Relaxed point defects in Zn2GeSiN4 (P21)

Each is one defect in a periodic cell, named by the atoms that it adds and removes. Nearby atoms may have rearranged, and its site needn't be the most stable one. Unless it was free, the lattice is the bulk crystal's, which may come from another functional.

W in place of one Ge atom (Ge7N32Si8WZn16, charge +2), loosely relaxed in r2SCAN:
64
Lattice="-5.3192 5.0975 -6.3381 -5.3192 -5.0975 -6.3381 -5.3658 5.0975 6.3457" pbc="T T T"
Zn -10.259 -0.073 -10.311
N -7.645 1.845 -8.774
Ge -7.561 -0.063 -8.651
Zn -11.129 2.56 -8.629
N -8.601 -0.514 -7.196
Si -10.263 -0.001 -7.108
Zn -8.48 2.569 -7.037
N -10.344 1.746 -6.948
N -5.631 -0.804 -5.728
N -10.966 4.293 -5.733
N -5.63 4.295 -5.73
Si -5.772 -2.542 -5.627
Zn -7.521 0.013 -5.556
Si -11.051 2.545 -5.562
Si -5.717 2.548 -5.58
Zn -12.845 5.035 -5.589
Zn -7.514 5.102 -5.555
N -7.406 -3.067 -5.473
N -12.722 2.04 -5.457
N -7.375 2.03 -5.458
N -4.88 -3.062 -4.167
N -10.188 2.04 -4.129
N -4.844 2.046 -4.139
Zn -10.242 0.008 -3.984
Zn -4.975 0.034 -3.995
Ge -8.4 2.566 -3.989
Zn -10.243 5.093 -3.989
N -8.348 -0.68 -3.884
N -13.687 4.441 -3.88
N -8.346 4.419 -3.883
N -2.314 1.895 -2.458
N -7.669 6.965 -2.452
N -7.649 1.872 -2.446
Zn -11.077 2.551 -2.375
Zn -5.751 2.554 -2.361
Ge -7.599 0.017 -2.347
Ge -2.224 0.063 -2.285
Ge -7.602 5.11 -2.343
Zn -11.024 7.656 -2.346
N -5.799 -0.513 -2.223
N -11.136 4.595 -2.205
N -5.809 4.596 -2.207
N -8.62 -0.508 -0.874
N -3.276 -0.521 -0.88
N -8.619 4.58 -0.86
Si -10.283 -0.006 -0.759
Si -4.941 -0.007 -0.774
Zn -8.534 2.563 -0.819
Zn -3.159 2.557 -0.77
Si -10.281 5.098 -0.759
Zn -8.493 7.657 -0.767
N -10.384 1.743 -0.614
N -5.025 1.739 -0.625
N -10.376 6.844 -0.614
N -5.659 4.293 0.609
Si -5.686 2.553 0.747
Zn -7.511 5.136 0.726
N -7.389 2.043 0.873
N -4.883 2.038 2.206
Ge -3.09 2.567 2.344
Ge -8.429 7.669 2.34
W -8.437 2.548 2.358
N -8.348 4.406 2.483
N -5.83 4.585 4.132

W in place of one Ge atom (Ge7N32Si8WZn16, atomic moments summing to 1.8 μB), loosely relaxed in r2SCAN:
64
Lattice="-5.3192 5.0975 -6.3381 -5.3192 -5.0975 -6.3381 -5.3658 5.0975 6.3457" pbc="T T T"
Zn -10.269 -0.015 -10.316
N -7.576 1.849 -8.67
Zn -11.111 2.56 -8.672
Ge -7.546 -0.008 -8.635
N -8.604 -0.522 -7.196
Si -10.261 -0.003 -7.105
Zn -8.468 2.572 -7.062
N -10.351 1.744 -6.952
N -5.642 -0.808 -5.731
N -10.947 4.289 -5.731
N -5.635 4.287 -5.735
Si -5.783 -2.554 -5.588
Zn -7.518 0.011 -5.558
Si -11.05 2.546 -5.572
Si -5.715 2.543 -5.575
Zn -12.828 5.077 -5.594
Zn -7.517 5.108 -5.571
N -7.438 -3.06 -5.493
N -12.719 2.055 -5.46
N -7.374 2.031 -5.446
N -5.023 -3.09 -4.127
N -10.187 2.039 -4.135
N -4.843 2.057 -4.134
Zn -10.253 0 -3.981
Zn -4.907 0.001 -3.984
Ge -8.402 2.569 -3.99
Zn -10.249 5.101 -3.982
N -8.346 -0.679 -3.88
N -8.342 4.423 -3.883
N -13.682 4.471 -3.874
N -2.302 1.901 -2.471
N -7.66 1.874 -2.449
Zn -11.076 2.543 -2.362
Zn -5.751 2.546 -2.363
N -7.688 6.967 -2.446
Ge -7.602 0.018 -2.338
Ge -2.248 0.039 -2.348
Ge -7.602 5.114 -2.334
Zn -11.062 7.663 -2.347
N -5.812 -0.501 -2.207
N -11.122 4.574 -2.202
N -5.815 4.585 -2.197
N -8.629 -0.515 -0.873
N -3.269 -0.511 -0.881
N -8.618 4.584 -0.861
Si -10.29 -0.002 -0.758
Si -4.929 -0.003 -0.776
Zn -8.506 2.559 -0.78
Zn -3.148 2.56 -0.794
Si -10.28 5.089 -0.754
Zn -8.498 7.654 -0.761
N -10.387 1.746 -0.598
N -4.991 1.742 -0.645
N -10.368 6.835 -0.599
N -5.643 4.293 0.61
Si -5.696 2.543 0.724
N -7.333 1.994 0.769
Zn -7.53 5.107 0.78
N -4.883 2.041 2.196
W -8.45 2.453 2.338
Ge -3.098 2.564 2.34
Ge -8.425 7.692 2.34
N -8.366 4.458 2.461
N -5.825 4.602 4.134

W in place of one Ge atom (Ge7N32Si8WZn16, charge -2, atomic moments summing to 1.6 μB), loosely relaxed in r2SCAN:
64
Lattice="-5.3192 5.0975 -6.3381 -5.3192 -5.0975 -6.3381 -5.3658 5.0975 6.3457" pbc="T T T"
Zn -10.152 0.024 -10.312
Ge -7.555 0 -8.693
N -7.577 1.809 -8.718
Zn -10.986 2.549 -8.713
N -8.592 -0.576 -7.229
Si -10.223 -0.016 -7.109
Zn -8.444 2.552 -7.129
N -10.326 1.729 -6.934
N -5.715 -0.819 -5.781
N -10.949 4.294 -5.699
N -5.603 4.293 -5.712
Si -5.715 -2.563 -5.551
Zn -7.554 0.007 -5.602
Si -11.032 2.555 -5.567
Si -5.716 2.552 -5.561
N -7.383 -3.066 -5.466
N -12.686 2.062 -5.49
Zn -12.836 5.122 -5.481
Zn -7.469 5.116 -5.55
N -7.375 2.027 -5.443
N -4.872 -3.072 -4.134
N -10.178 2.034 -4.125
N -4.907 2.097 -4.093
Zn -5.162 0.08 -3.985
Ge -8.392 2.562 -3.978
Zn -10.238 5.094 -3.959
N -8.315 -0.667 -3.86
Zn -10.254 -0.014 -3.947
N -13.667 4.314 -3.857
N -8.323 4.415 -3.896
N -2.292 1.726 -2.459
N -7.662 1.876 -2.42
Ge -7.583 5.125 -2.369
N -7.63 6.983 -2.44
Zn -11.107 7.646 -2.364
Ge -2.223 -0.2 -2.346
Ge -7.6 0.022 -2.288
Zn -11.108 2.493 -2.335
Zn -5.751 2.57 -2.312
N -5.812 -0.498 -2.16
N -11.124 4.542 -2.209
N -5.798 4.599 -2.195
N -8.619 4.569 -0.942
N -8.574 -0.513 -0.805
N -3.263 -0.509 -0.76
Zn -3.115 2.489 -0.804
Si -10.281 5.074 -0.763
Zn -8.486 7.66 -0.763
Si -10.232 0.005 -0.714
Si -4.91 -0.002 -0.725
Zn -8.462 2.552 -0.684
N -10.352 1.748 -0.583
N -5.008 1.745 -0.599
N -10.344 6.823 -0.567
N -5.599 4.285 0.614
Zn -7.417 5.167 0.576
Si -5.729 2.527 0.792
N -7.355 2.007 0.904
N -8.693 4.832 1.946
N -4.828 2.033 2.217
Ge -3.055 2.573 2.35
W -8.386 3.102 2.403
Ge -8.421 7.535 2.359
N -5.7 4.589 4.192

W in place of one Ge atom (Ge7N32Si8WZn16, charge -4), loosely relaxed in r2SCAN:
64
Lattice="-5.3192 5.0975 -6.3381 -5.3192 -5.0975 -6.3381 -5.3658 5.0975 6.3457" pbc="T T T"
Zn -10.12 0.006 -10.329
Ge -7.571 0.01 -8.763
N -7.616 1.819 -8.817
Zn -10.82 2.614 -8.788
N -8.572 -0.555 -7.258
Zn -8.469 2.579 -7.239
Si -10.206 -0.012 -7.133
N -10.322 1.724 -6.947
N -5.716 -0.829 -5.795
N -10.947 4.286 -5.697
N -5.635 4.29 -5.713
Si -5.717 -2.583 -5.561
Zn -7.567 0.013 -5.61
Si -11.043 2.546 -5.592
Si -5.756 2.551 -5.564
N -7.401 -3.044 -5.485
N -12.677 2.026 -5.531
N -7.421 2.038 -5.482
Zn -7.484 5.137 -5.535
Zn -12.855 5.119 -5.439
N -4.872 -3.128 -4.2
N -10.195 2.032 -4.142
N -4.996 2.096 -4.083
Zn -5.224 0.028 -3.956
Ge -8.411 2.566 -3.992
Zn -10.244 5.102 -3.964
N -8.332 -0.656 -3.855
Zn -10.313 -0.029 -3.947
N -13.682 4.206 -3.869
N -8.327 4.422 -3.882
Zn -11.191 7.684 -2.458
Ge -2.213 -0.19 -2.352
N -2.261 1.747 -2.406
N -7.715 1.893 -2.416
Ge -7.577 5.148 -2.359
N -7.604 7.004 -2.446
Ge -7.65 0.038 -2.26
Zn -11.109 2.515 -2.343
Zn -5.791 2.564 -2.296
N -11.126 4.558 -2.216
N -5.801 4.596 -2.202
N -5.876 -0.474 -2.118
N -8.622 4.584 -0.932
N -8.594 -0.528 -0.769
Zn -3.143 2.513 -0.808
Si -10.286 5.088 -0.77
Zn -8.494 7.646 -0.768
N -3.264 -0.484 -0.736
Si -10.238 0.004 -0.694
Si -4.917 0.01 -0.721
N -10.363 1.749 -0.606
N -5.024 1.755 -0.588
Zn -8.465 2.56 -0.625
N -10.368 6.828 -0.562
N -5.538 4.269 0.579
Zn -7.392 5.068 0.648
Si -5.782 2.533 0.812
N -7.387 1.99 0.921
N -8.688 5.161 2.098
N -4.822 2.03 2.204
Ge -8.453 7.347 2.347
Ge -3.051 2.582 2.351
W -8.47 3.351 2.388
N -5.681 4.589 4.22

W in place of one Ge atom (Ge7N32Si8WZn16, charge -3, atomic moments summing to 0.9 μB), loosely relaxed in r2SCAN:
64
Lattice="-5.3192 5.0975 -6.3381 -5.3192 -5.0975 -6.3381 -5.3658 5.0975 6.3457" pbc="T T T"
Zn -10.163 0.003 -10.3
Ge -7.698 0.114 -8.901
Zn -11.076 2.547 -8.678
N -7.451 2.852 -8.491
N -8.586 -0.548 -7.262
Si -10.224 -0.019 -7.128
Zn -8.532 2.613 -6.952
N -10.354 1.735 -6.942
N -5.665 -0.815 -5.77
N -5.639 4.26 -5.773
N -11.011 4.282 -5.709
Si -5.739 -2.549 -5.55
Zn -7.527 -0.012 -5.644
Si -11.085 2.532 -5.568
Si -5.734 2.517 -5.583
Zn -7.492 5.124 -5.572
N -7.409 -3.05 -5.509
Zn -12.89 5.077 -5.48
N -7.395 2.01 -5.414
N -5.013 -3.08 -4.099
N -4.915 1.957 -4.147
N -10.198 2.06 -4.138
Zn -4.915 -0.087 -4.002
Zn -10.222 0.028 -4.015
Ge -8.415 2.572 -3.964
Zn -10.302 5.088 -3.953
N -8.302 -0.673 -3.898
N -13.743 4.129 -3.945
N -8.346 4.426 -3.891
N -2.308 1.673 -2.459
Ge -2.256 -0.296 -2.362
N -7.684 1.874 -2.417
Zn -5.752 2.539 -2.383
N -7.689 6.971 -2.447
Zn -10.927 7.703 -2.359
Ge -7.602 0.016 -2.324
Zn -11.175 2.51 -2.328
Ge -7.608 5.114 -2.344
N -5.825 -0.509 -2.172
N -11.187 4.547 -2.222
N -5.826 4.579 -2.199
Zn -3.127 2.524 -0.864
N -8.645 4.569 -0.908
N -8.593 -0.524 -0.843
N -3.342 -0.438 -0.756
Si -10.256 0.005 -0.77
Si -10.322 5.056 -0.808
Si -4.967 0.02 -0.731
Zn -8.488 2.559 -0.691
Zn -8.492 7.644 -0.735
N -10.359 1.746 -0.558
N -5.033 1.769 -0.648
N -10.366 6.808 -0.601
N -5.603 4.29 0.602
Si -5.723 2.545 0.736
N -7.331 2.002 0.833
Zn -7.541 4.998 0.758
N -7.387 7.032 0.834
N -4.84 2.036 2.177
Ge -3.063 2.57 2.315
N -8.442 4.404 2.344
Ge -8.437 7.42 2.347
W -8.331 2.214 2.61
N -5.668 4.698 4.085

W in place of one Ge atom (Ge7N32Si8WZn16, charge -1, atomic moments summing to 2.5 μB), loosely relaxed in r2SCAN:
64
Lattice="-5.3192 5.0975 -6.3381 -5.3192 -5.0975 -6.3381 -5.3658 5.0975 6.3457" pbc="T T T"
Zn -10.256 -0.047 -10.301
N -7.636 1.873 -8.778
Ge -7.573 0.041 -8.675
Zn -11.1 2.545 -8.657
N -8.619 -0.516 -7.22
Si -10.274 -0.017 -7.103
Zn -8.459 2.547 -7.12
N -10.358 1.727 -6.938
N -5.685 -0.798 -5.742
N -10.947 4.27 -5.731
N -5.642 4.276 -5.731
Si -5.742 -2.556 -5.587
Zn -7.544 0.023 -5.581
Si -11.058 2.531 -5.566
Si -5.733 2.536 -5.571
Zn -12.838 5.046 -5.565
Zn -7.516 5.118 -5.56
N -7.422 -3.048 -5.497
N -12.724 2.032 -5.457
N -7.395 2.039 -5.443
N -5.076 -3.148 -4.097
N -10.196 2.031 -4.128
N -4.868 2.049 -4.124
Zn -10.261 -0.01 -3.977
Zn -4.943 0.006 -3.996
Ge -8.412 2.569 -3.978
Zn -10.257 5.104 -3.98
N -8.344 -0.664 -3.877
N -13.697 4.414 -3.875
N -8.349 4.424 -3.885
N -7.688 1.881 -2.418
N -2.296 1.904 -2.445
Zn -11.081 2.557 -2.358
N -7.684 6.981 -2.438
Zn -11.126 7.635 -2.374
Ge -7.611 0.025 -2.323
Ge -2.239 0.049 -2.308
Zn -5.772 2.537 -2.341
Ge -7.613 5.125 -2.339
N -5.817 -0.506 -2.2
N -11.144 4.581 -2.212
N -5.835 4.568 -2.187
N -8.635 -0.528 -0.864
N -3.269 -0.524 -0.858
N -8.638 4.601 -0.884
Si -10.299 -0.021 -0.759
Si -4.926 -0.016 -0.769
Zn -3.139 2.58 -0.785
Si -10.304 5.09 -0.762
Zn -8.518 7.641 -0.754
Zn -8.526 2.569 -0.698
N -10.432 1.712 -0.622
N -4.974 1.728 -0.643
N -10.39 6.834 -0.597
N -5.646 4.27 0.616
Si -5.679 2.51 0.738
N -7.274 1.919 0.789
Zn -7.547 5.082 0.76
W -8.575 2.623 2.124
N -4.85 2.038 2.204
Ge -3.075 2.576 2.34
Ge -8.433 7.652 2.355
N -8.376 4.564 2.487
N -5.824 4.575 4.132

W in place of one Ge atom (Ge7N32Si8WZn16, charge +1, atomic moments summing to 0.9 μB), loosely relaxed in r2SCAN:
64
Lattice="-5.3192 5.0975 -6.3381 -5.3192 -5.0975 -6.3381 -5.3658 5.0975 6.3457" pbc="T T T"
Zn -10.259 -0.045 -10.311
N -7.619 1.825 -8.759
Ge -7.554 -0.045 -8.654
Zn -11.128 2.566 -8.635
N -8.599 -0.521 -7.199
Si -10.256 0.001 -7.106
Zn -8.463 2.563 -7.074
N -10.34 1.748 -6.948
N -5.637 -0.811 -5.73
N -10.959 4.294 -5.729
N -5.632 4.292 -5.729
Si -5.78 -2.553 -5.597
Zn -7.521 0.011 -5.559
Si -11.047 2.546 -5.566
Si -5.718 2.543 -5.577
Zn -12.839 5.066 -5.589
Zn -7.518 5.102 -5.568
N -7.423 -3.067 -5.479
N -12.716 2.048 -5.462
N -7.377 2.031 -5.457
N -4.972 -3.049 -4.106
N -10.186 2.04 -4.128
N -4.846 2.049 -4.135
Zn -10.244 0.004 -3.98
Zn -4.953 0.022 -3.992
Ge -8.4 2.567 -3.991
Zn -10.243 5.097 -3.983
N -8.343 -0.679 -3.88
N -13.688 4.444 -3.885
N -8.341 4.42 -3.885
N -2.306 1.892 -2.467
N -7.654 1.876 -2.446
Zn -11.075 2.542 -2.364
Zn -5.749 2.552 -2.358
N -7.682 6.965 -2.439
Ge -7.6 0.021 -2.34
Ge -2.245 0.042 -2.327
Ge -7.602 5.112 -2.34
Zn -11.059 7.654 -2.349
N -5.806 -0.499 -2.211
N -11.128 4.576 -2.205
N -5.81 4.594 -2.202
N -8.626 -0.509 -0.872
N -3.275 -0.521 -0.886
N -8.619 4.576 -0.864
Si -10.29 -0.005 -0.759
Si -4.934 -0.002 -0.771
Zn -8.512 2.553 -0.788
Zn -3.148 2.557 -0.785
Si -10.282 5.089 -0.759
Zn -8.501 7.657 -0.76
N -10.382 1.742 -0.593
N -5.003 1.744 -0.63
N -10.376 6.837 -0.608
N -5.643 4.297 0.61
Si -5.676 2.554 0.744
Zn -7.517 5.13 0.738
N -7.342 2.033 0.843
N -4.874 2.042 2.208
W -8.469 2.52 2.325
Ge -8.426 7.673 2.336
Ge -3.088 2.565 2.351
N -8.359 4.443 2.441
N -5.833 4.591 4.132

W in place of one Ge atom (Ge7N32Si8WZn16, charge +2), relaxed in HSE06:
64
Lattice="-5.3192 5.0975 -6.3381 -5.3192 -5.0975 -6.3381 -5.3658 5.0975 6.3457" pbc="T T T"
Zn -10.255 -0.08 -10.312
N -7.653 1.84 -8.79
Ge -7.564 -0.065 -8.653
Zn -11.132 2.56 -8.628
N -8.603 -0.509 -7.205
Si -10.264 -0.001 -7.11
Zn -8.484 2.569 -7.035
N -10.349 1.744 -6.944
N -5.625 -0.806 -5.732
N -10.962 4.29 -5.737
N -5.625 4.292 -5.735
Si -5.77 -2.541 -5.626
Zn -7.52 0.011 -5.56
Si -11.052 2.545 -5.56
Si -5.717 2.547 -5.578
Zn -12.845 5.027 -5.588
Zn -7.512 5.1 -5.559
N -7.402 -3.063 -5.465
N -7.374 2.035 -5.452
N -12.72 2.042 -5.448
N -4.861 -3.053 -4.175
N -10.178 2.046 -4.135
N -4.839 2.051 -4.141
Zn -10.237 0.008 -3.985
Zn -4.98 0.034 -3.99
Ge -8.396 2.567 -3.988
Zn -10.238 5.093 -3.99
N -8.341 -0.684 -3.879
N -13.681 4.43 -3.872
N -8.339 4.413 -3.879
N -7.656 1.865 -2.452
N -2.319 1.89 -2.462
N -7.673 6.961 -2.457
Zn -11.079 2.55 -2.377
Zn -5.757 2.554 -2.357
Ge -7.603 0.017 -2.347
Ge -2.226 0.065 -2.286
Ge -7.606 5.113 -2.347
Zn -11.021 7.66 -2.346
N -5.81 -0.507 -2.214
N -11.144 4.601 -2.201
N -5.818 4.604 -2.203
N -8.621 -0.504 -0.88
N -3.278 -0.515 -0.889
N -8.622 4.584 -0.871
Si -10.282 -0.006 -0.761
Si -4.941 -0.006 -0.775
Zn -8.536 2.562 -0.822
Zn -3.16 2.556 -0.767
Si -10.282 5.099 -0.761
Zn -8.495 7.653 -0.763
N -10.388 1.741 -0.61
N -5.03 1.738 -0.618
N -10.382 6.842 -0.61
N -5.654 4.29 0.604
Zn -7.511 5.133 0.718
Si -5.684 2.554 0.751
N -7.388 2.05 0.891
N -4.873 2.045 2.202
Ge -3.084 2.569 2.345
Ge -8.428 7.665 2.342
W -8.435 2.551 2.36
N -8.343 4.393 2.491
N -5.837 4.594 4.137

W in place of one Ge atom (Ge7N32Si8WZn16, charge +1, atomic moments summing to 0.9 μB), relaxed in HSE06:
64
Lattice="-5.3192 5.0975 -6.3381 -5.3192 -5.0975 -6.3381 -5.3658 5.0975 6.3457" pbc="T T T"
Zn -10.254 -0.049 -10.311
N -7.627 1.821 -8.776
Ge -7.558 -0.043 -8.658
Zn -11.129 2.565 -8.638
N -8.602 -0.516 -7.21
Si -10.259 0.002 -7.109
Zn -8.464 2.559 -7.074
N -10.345 1.746 -6.943
N -5.631 -0.814 -5.733
N -10.955 4.294 -5.734
N -5.627 4.288 -5.733
Si -5.776 -2.553 -5.597
Zn -7.52 0.008 -5.564
Si -11.049 2.548 -5.564
Si -5.717 2.542 -5.574
Zn -12.84 5.061 -5.589
Zn -7.518 5.098 -5.573
N -7.418 -3.063 -5.47
N -12.716 2.052 -5.454
N -7.375 2.035 -5.45
N -4.95 -3.038 -4.115
N -10.179 2.047 -4.134
N -4.838 2.053 -4.137
Zn -10.24 0.004 -3.982
Zn -4.949 0.021 -3.991
Ge -8.398 2.569 -3.991
Zn -10.24 5.097 -3.983
N -8.337 -0.684 -3.877
N -13.682 4.435 -3.878
N -8.335 4.415 -3.881
N -7.661 1.87 -2.452
N -2.312 1.889 -2.468
Zn -11.077 2.541 -2.362
Zn -5.755 2.551 -2.354
N -7.685 6.96 -2.448
Ge -7.604 0.021 -2.343
Ge -2.248 0.047 -2.329
Ge -7.606 5.113 -2.343
Zn -11.061 7.655 -2.345
N -5.816 -0.494 -2.206
N -11.138 4.583 -2.199
N -5.819 4.601 -2.199
N -8.626 -0.506 -0.88
N -3.277 -0.518 -0.897
N -8.62 4.579 -0.873
Si -10.288 -0.008 -0.76
Si -4.935 -0.002 -0.774
Zn -8.513 2.552 -0.789
Zn -3.15 2.556 -0.778
Si -10.282 5.088 -0.76
Zn -8.502 7.653 -0.759
N -10.383 1.737 -0.588
N -5.009 1.741 -0.623
N -10.38 6.833 -0.602
N -5.641 4.296 0.605
Si -5.676 2.556 0.749
Zn -7.52 5.126 0.737
N -7.344 2.04 0.86
N -4.867 2.048 2.206
W -8.465 2.524 2.328
Ge -8.423 7.671 2.34
Ge -3.085 2.567 2.35
N -8.351 4.429 2.452
N -5.841 4.599 4.137

W in place of one Ge atom (Ge7N32Si8WZn16, atomic moments summing to 1.9 μB), relaxed in HSE06:
64
Lattice="-5.3192 5.0975 -6.3381 -5.3192 -5.0975 -6.3381 -5.3658 5.0975 6.3457" pbc="T T T"
Zn -10.264 -0.019 -10.316
N -7.59 1.844 -8.694
Zn -11.116 2.556 -8.673
Ge -7.551 -0.007 -8.642
N -8.606 -0.516 -7.207
Si -10.262 -0.002 -7.107
Zn -8.467 2.567 -7.068
N -10.355 1.743 -6.947
N -5.635 -0.811 -5.733
N -10.943 4.288 -5.735
N -5.631 4.284 -5.739
Si -5.781 -2.555 -5.583
Zn -7.516 0.008 -5.562
Si -11.05 2.547 -5.569
Si -5.715 2.542 -5.57
Zn -12.828 5.077 -5.593
Zn -7.517 5.104 -5.576
N -7.435 -3.057 -5.486
N -12.717 2.061 -5.452
N -7.374 2.035 -5.439
N -5 -3.082 -4.131
N -10.18 2.045 -4.137
N -4.837 2.064 -4.135
Zn -10.248 -0.002 -3.983
Zn -4.902 0.001 -3.982
Ge -8.4 2.569 -3.989
Zn -10.245 5.101 -3.982
N -8.339 -0.685 -3.876
N -8.335 4.417 -3.878
N -13.677 4.46 -3.869
N -7.668 1.867 -2.453
N -2.306 1.897 -2.472
N -7.695 6.961 -2.453
Ge -2.251 0.042 -2.354
Zn -11.078 2.542 -2.357
Zn -5.757 2.544 -2.358
Ge -7.605 0.019 -2.34
Ge -7.605 5.116 -2.337
Zn -11.07 7.661 -2.345
N -5.821 -0.497 -2.202
N -11.132 4.581 -2.196
N -5.824 4.591 -2.193
N -8.629 -0.511 -0.88
N -3.27 -0.508 -0.894
N -8.618 4.589 -0.869
Si -10.289 -0.004 -0.76
Si -4.929 -0.004 -0.778
Zn -8.505 2.558 -0.776
Zn -3.15 2.56 -0.791
Si -10.28 5.089 -0.755
Zn -8.5 7.651 -0.758
N -10.389 1.741 -0.59
N -4.995 1.739 -0.638
N -10.373 6.832 -0.593
N -5.638 4.292 0.606
Si -5.698 2.544 0.728
N -7.335 2.004 0.788
Zn -7.527 5.107 0.776
N -4.876 2.048 2.193
W -8.448 2.46 2.334
Ge -3.094 2.565 2.34
Ge -8.422 7.689 2.344
N -8.359 4.45 2.463
N -5.834 4.608 4.138

W in place of one Ge atom (Ge7N32Si8WZn16, charge -1, atomic moments summing to 2.5 μB), relaxed in HSE06:
64
Lattice="-5.3192 5.0975 -6.3381 -5.3192 -5.0975 -6.3381 -5.3658 5.0975 6.3457" pbc="T T T"
Zn -10.253 -0.047 -10.301
N -7.63 1.869 -8.776
Ge -7.578 0.052 -8.678
Zn -11.102 2.543 -8.656
N -8.623 -0.512 -7.23
Si -10.277 -0.019 -7.103
Zn -8.458 2.539 -7.125
N -10.364 1.724 -6.933
N -5.68 -0.797 -5.747
N -10.942 4.268 -5.735
N -5.639 4.275 -5.736
Si -5.735 -2.556 -5.582
Zn -7.543 0.016 -5.585
Si -11.056 2.531 -5.563
Si -5.734 2.537 -5.569
Zn -12.837 5.043 -5.563
Zn -7.515 5.119 -5.567
N -7.42 -3.042 -5.491
N -12.724 2.043 -5.449
N -7.393 2.04 -5.436
N -5.054 -3.14 -4.098
N -10.189 2.035 -4.129
N -4.86 2.059 -4.128
Zn -10.257 -0.016 -3.98
Zn -4.937 0.008 -3.999
Ge -8.409 2.567 -3.979
Zn -10.253 5.103 -3.979
N -8.338 -0.672 -3.871
N -13.693 4.41 -3.868
N -8.342 4.416 -3.883
N -2.304 1.893 -2.452
N -7.695 1.876 -2.425
Zn -11.088 2.557 -2.353
N -7.688 6.972 -2.447
Zn -11.131 7.632 -2.376
Ge -7.616 0.027 -2.326
Ge -2.243 0.046 -2.311
Zn -5.777 2.535 -2.338
Ge -7.618 5.125 -2.345
N -5.827 -0.499 -2.196
N -11.156 4.588 -2.207
N -5.846 4.575 -2.182
N -8.636 -0.524 -0.872
N -3.272 -0.523 -0.871
N -8.641 4.613 -0.894
Si -10.3 -0.021 -0.764
Si -4.927 -0.014 -0.771
Zn -3.137 2.578 -0.784
Si -10.306 5.094 -0.765
Zn -8.517 7.639 -0.757
Zn -8.525 2.574 -0.684
N -10.435 1.708 -0.619
N -4.974 1.728 -0.639
N -10.391 6.835 -0.591
N -5.649 4.265 0.612
Si -5.683 2.505 0.741
N -7.275 1.919 0.812
Zn -7.552 5.082 0.758
W -8.57 2.627 2.129
N -4.839 2.042 2.198
Ge -3.07 2.575 2.339
Ge -8.43 7.655 2.358
N -8.371 4.544 2.493
N -5.835 4.581 4.134

W in place of one Ge atom (Ge7N32Si8WZn16, charge -2, atomic moments summing to 1.6 μB), loosely relaxed in HSE06:
64
Lattice="-5.3192 5.0975 -6.3381 -5.3192 -5.0975 -6.3381 -5.3658 5.0975 6.3457" pbc="T T T"
Zn -10.147 0.031 -10.312
Ge -7.557 -0.002 -8.695
N -7.592 1.802 -8.736
Zn -10.995 2.547 -8.713
N -8.592 -0.571 -7.235
Si -10.223 -0.016 -7.111
Zn -8.44 2.545 -7.133
N -10.33 1.727 -6.931
N -5.71 -0.819 -5.78
N -10.943 4.291 -5.703
N -5.603 4.293 -5.713
Zn -7.554 0.003 -5.601
Si -11.03 2.554 -5.566
Si -5.715 2.553 -5.56
Zn -7.474 5.116 -5.552
N -7.378 -3.058 -5.457
Si -5.707 -2.562 -5.544
N -12.684 2.068 -5.484
Zn -12.835 5.122 -5.48
N -7.373 2.031 -5.436
N -4.854 -3.057 -4.13
N -10.17 2.036 -4.13
N -4.897 2.102 -4.1
Zn -5.161 0.081 -3.984
Ge -8.39 2.562 -3.978
Zn -10.233 5.091 -3.957
N -8.311 -0.673 -3.851
Zn -10.252 -0.02 -3.946
N -13.663 4.309 -3.852
N -8.316 4.409 -3.89
N -2.296 1.717 -2.467
Ge -2.233 -0.205 -2.356
N -7.668 1.871 -2.427
Ge -7.585 5.126 -2.371
N -7.639 6.977 -2.445
Zn -11.118 7.639 -2.366
Ge -7.604 0.024 -2.288
Zn -11.108 2.49 -2.333
Zn -5.756 2.568 -2.314
N -5.821 -0.493 -2.154
N -11.131 4.547 -2.201
N -5.806 4.605 -2.191
N -8.62 4.575 -0.949
N -8.58 -0.506 -0.811
N -3.263 -0.509 -0.773
Zn -3.112 2.486 -0.802
Si -10.281 5.074 -0.761
Zn -8.491 7.66 -0.76
Si -10.238 0.004 -0.717
Si -4.91 -0.002 -0.728
Zn -8.459 2.551 -0.678
N -10.352 1.745 -0.575
N -5.008 1.742 -0.597
N -10.35 6.82 -0.563
N -5.593 4.282 0.609
Zn -7.413 5.167 0.569
Si -5.726 2.526 0.792
N -7.351 2.013 0.917
N -8.681 4.831 1.956
N -4.821 2.037 2.212
Ge -3.053 2.574 2.352
W -8.379 3.104 2.396
Ge -8.418 7.536 2.359
N -5.718 4.591 4.196
